Relaxed structures: TaW2B4

Shear strain was applied to TaW2B4 between [100] and [010]. The strain is the decrease of the right angle between them, in hundredths of a radian. Indices refer to the conventional cell of the ordered crystal (Immm). Only the atoms relaxed in the strained cells.

TaW2B4 (Immm), relaxed in PBEsol (VASP):
{"group": "Immm", "cell": {"a": 3.084, "b": 3.193, "c": 13.851}, "sites": [["B", "4i", 0, 0, 0.4344], ["B", "4j", 0, 0.5, 0.1354], ["Ta", "2a", 0, 0, 0], ["W", "4j", 0, 0.5, 0.3141]]}

TaW2B4 (Immm), relaxed in LDA (GPAW):
{"group": "Immm", "cell": {"a": 3.06, "b": 3.169, "c": 13.749}, "sites": [["B", "4i", 0, 0, 0.4343], ["B", "4j", 0, 0.5, 0.1351], ["Ta", "2a", 0, 0, 0], ["W", "4j", 0, 0.5, 0.3142]]}

TaW2B4 (Immm), relaxed in rSCAN (GPAW):
{"group": "Immm", "cell": {"a": 3.088, "b": 3.208, "c": 13.853}, "sites": [["B", "4i", 0, 0, 0.4343], ["B", "4j", 0, 0.5, 0.1353], ["Ta", "2a", 0, 0, 0], ["W", "4j", 0, 0.5, 0.3143]]}

TaW2B4 (Immm), +1.12% shear strain between [100] and [010], relaxed in r2SCAN (VASP):
{"group": "C2/m", "cell": {"a": 4.429, "b": 13.885, "c": 3.093, "beta": 133.65}, "sites": [["B", "4g", 0, 0.4343, 0], ["B", "4h", 0, 0.3647, 0.5], ["Ta", "2a", 0, 0, 0], ["W", "4h", 0, 0.1857, 0.5]]}

TaW2B4 (Immm), +1.12% shear strain between [100] and [010], relaxed in PBEsol (VASP):
{"group": "C2/m", "cell": {"a": 4.415, "b": 13.851, "c": 3.084, "beta": 133.67}, "sites": [["B", "4g", 0, 0.4343, 0], ["B", "4h", 0, 0.3646, 0.5], ["Ta", "2a", 0, 0, 0], ["W", "4h", 0, 0.1859, 0.5]]}

TaW2B4 (Immm), +1.12% shear strain between [100] and [010], relaxed in LDA (GPAW):
{"group": "C2/m", "cell": {"a": 4.381, "b": 13.75, "c": 3.06, "beta": 133.66}, "sites": [["B", "4g", 0, 0.4343, 0], ["B", "4h", 0, 0.3649, 0.5], ["Ta", "2a", 0, 0, 0], ["W", "4h", 0, 0.1858, 0.5]]}

TaW2B4 (Immm), +2.25% shear strain between [100] and [010], relaxed in r2SCAN (VASP):
{"group": "C2/m", "cell": {"a": 4.404, "b": 13.885, "c": 3.093, "beta": 133.31}, "sites": [["B", "4g", 0, 0.4343, 0], ["B", "4h", 0, 0.3647, 0.5], ["Ta", "2a", 0, 0, 0], ["W", "4h", 0, 0.1858, 0.5]]}

TaW2B4 (Immm), +2.25% shear strain between [100] and [010], relaxed in PBEsol (VASP):
{"group": "C2/m", "cell": {"a": 4.39, "b": 13.851, "c": 3.084, "beta": 133.34}, "sites": [["B", "4g", 0, 0.4343, 0], ["B", "4h", 0, 0.3646, 0.5], ["Ta", "2a", 0, 0, 0], ["W", "4h", 0, 0.1859, 0.5]]}

TaW2B4 (Immm), +2.25% shear strain between [100] and [010], relaxed in LDA (GPAW):
{"group": "C2/m", "cell": {"a": 4.356, "b": 13.75, "c": 3.06, "beta": 133.33}, "sites": [["B", "4g", 0, 0.4343, 0], ["B", "4h", 0, 0.3649, 0.5], ["Ta", "2a", 0, 0, 0], ["W", "4h", 0, 0.1859, 0.5]]}

TaW2B4 (Immm), +3.38% shear strain between [100] and [010], relaxed in r2SCAN (VASP):
{"group": "C2/m", "cell": {"a": 4.379, "b": 13.885, "c": 3.093, "beta": 132.98}, "sites": [["B", "4g", 0, 0.4343, 0], ["B", "4h", 0, 0.3648, 0.5], ["Ta", "2a", 0, 0, 0], ["W", "4h", 0, 0.1858, 0.5]]}

TaW2B4 (Immm), +3.38% shear strain between [100] and [010], relaxed in PBEsol (VASP):
{"group": "C2/m", "cell": {"a": 4.365, "b": 13.851, "c": 3.085, "beta": 133.0}, "sites": [["B", "4g", 0, 0.4343, 0], ["B", "4h", 0, 0.3647, 0.5], ["Ta", "2a", 0, 0, 0], ["W", "4h", 0, 0.1859, 0.5]]}

TaW2B4 (Immm), +3.38% shear strain between [100] and [010], relaxed in LDA (GPAW):
{"group": "C2/m", "cell": {"a": 4.331, "b": 13.75, "c": 3.061, "beta": 132.99}, "sites": [["B", "4g", 0, 0.4343, 0], ["B", "4h", 0, 0.365, 0.5], ["Ta", "2a", 0, 0, 0], ["W", "4h", 0, 0.1859, 0.5]]}

TaW2B4 (Immm), +3.38% shear strain between [100] and [010], relaxed in rSCAN (GPAW):
{"group": "C2/m", "cell": {"a": 4.377, "b": 13.853, "c": 3.088, "beta": 132.9}, "sites": [["B", "4g", 0, 0.4342, 0], ["B", "4h", 0, 0.3648, 0.5], ["Ta", "2a", 0, 0, 0], ["W", "4h", 0, 0.1857, 0.5]]}
